Relaxed surfaces of Sr6Sn2O (P21/c)

Miller indices refer to the conventional cell with roughly a = 7.5 Å, b = 7.5 Å, c = 13.0 Å, beta = 125.3°. A slab's termination, or an adsorbate's site, needn't be the most stable one. Unless it was free, the lattice is the bulk crystal's, which may come from another functional.

A (010) slab (4 O, 8 Sn and 24 Sr atoms), relaxed in r2SCAN:
36
Lattice="7.4992 0 0 0.0018 10.5681 0 0 0 30.127" pbc="T T F"
Sr 3.038 5.349 7.854
Sr 2.357 10.503 8.135
Sr 7.192 8.092 9.242
Sr 0.007 2.49 9.372
O 0.238 10.534 9.472
Sn 3.505 2.636 9.678
Sn 3.613 7.954 9.774
Sr 5.443 0.134 10.991
Sr 5.308 5.158 11.169
Sr 1.693 5.468 11.545
Sr 1.544 10.394 11.568
Sn 7.345 2.66 13.01
Sr 3.399 2.708 13.217
O 3.678 5.293 13.209
Sr 3.951 7.864 13.238
Sn 7.405 7.893 13.271
Sr 5.7 5.062 14.762
Sr 5.803 0.217 14.907
Sr 2.054 5.501 15.22
Sr 1.952 10.346 15.365
O 7.426 0.009 16.918
Sr 0.2 2.58 16.889
Sn 3.654 2.609 16.856
Sr 7.15 7.992 16.91
Sn 3.596 7.944 17.117
Sr 5.442 0.184 18.582
Sr 5.293 5.11 18.559
Sr 1.559 10.442 18.958
Sr 1.694 5.418 19.136
Sn 7.362 2.67 20.353
Sn 7.256 7.92 20.449
O 3.987 5.25 20.655
Sr 3.758 7.774 20.755
Sr 3.442 2.808 20.885
Sr 6.105 5.219 21.992
Sr 6.787 0.065 22.273

A (10-1) slab (4 O, 8 Sn and 24 Sr atoms), relaxed in r2SCAN with the first 14 atoms held:
36
Lattice="7.4582 0 0 0 10.5681 0 0 0 30.2161" pbc="T T F"
Sr 3.751 7.849 12.866
Sn 0.098 2.642 13.215
O 3.729 5.283 13.233
Sn 7.36 7.925 13.252
Sr 3.707 2.718 13.601
Sr 1.77 5.547 14.906
Sr 1.668 10.297 15.017
Sr 5.397 5.553 15.199
Sr 5.499 10.304 15.311
Sr 7.437 2.564 16.615
Sn 3.827 2.64 17.002
Sn 3.631 7.926 16.964
O 0 10.567 16.983
Sr 0.022 8.002 17.35
Sr 4.258 5.235 7.862
Sr 4.975 10.544 8.15
Sr 0.084 2.463 9.117
O 7.098 0.018 9.502
Sr 7.447 8.075 9.499
Sn 3.726 7.922 9.622
Sn 3.828 2.599 9.774
Sr 1.9 0.115 11.078
Sr 2.039 5.087 11.277
Sr 5.792 0.207 11.582
Sr 5.67 5.063 11.559
Sr 2.063 5.076 18.634
Sr 1.941 0.219 18.657
Sr 5.768 0.195 18.94
Sr 5.629 5.167 19.138
Sn 0.099 2.683 20.442
Sn 7.455 7.928 20.594
O 3.369 5.264 20.714
Sr 3.718 7.776 20.717
Sr 3.813 2.819 21.099
Sr 1.246 5.307 22.066
Sr 0.529 0.047 22.354

A (001) slab (4 O, 8 Sn and 24 Sr atoms), relaxed in r2SCAN with the first 10 atoms held:
36
Lattice="7.4992 0 0 0 14.9165 0 0 0 25.9748" pbc="T T F"
Sr 5.716 2.061 12.984
Sr 5.423 5.688 12.991
Sr 5.716 9.519 12.984
Sr 5.423 13.147 12.991
O 3.75 3.729 13.254
O 3.75 11.187 13.254
Sr 2.078 1.77 13.518
Sr 1.785 5.397 13.524
Sr 2.078 9.228 13.518
Sr 1.785 12.856 13.524
Sr 2.237 0.893 7.528
Sr 1.924 6.084 7.769
Sr 6.176 9.275 8.122
Sr 6.123 13.265 8.087
O 0.121 0.185 8.196
O 7.489 7.317 8.224
Sr 6.081 1.953 8.365
Sr 5.805 5.701 8.467
Sn 4.001 0.081 10.432
Sn 3.925 7.603 10.429
Sr 3.346 11.192 10.481
Sr 0.598 14.78 10.54
Sn 0.057 3.893 10.634
Sr 0.55 7.656 10.557
Sr 3.336 3.634 10.653
Sn 7.418 11.282 10.664
Sn 7.388 3.701 15.503
Sn 3.766 7.357 15.587
Sn 3.721 14.779 15.646
Sn 0.317 10.902 15.939
Sr 4.466 11.209 15.856
Sr 3.978 3.766 15.968
Sr 6.951 0.476 16.225
Sr 6.999 7.11 16.178
Sr 2.021 13.038 17.926
Sr 2.305 9.038 17.979
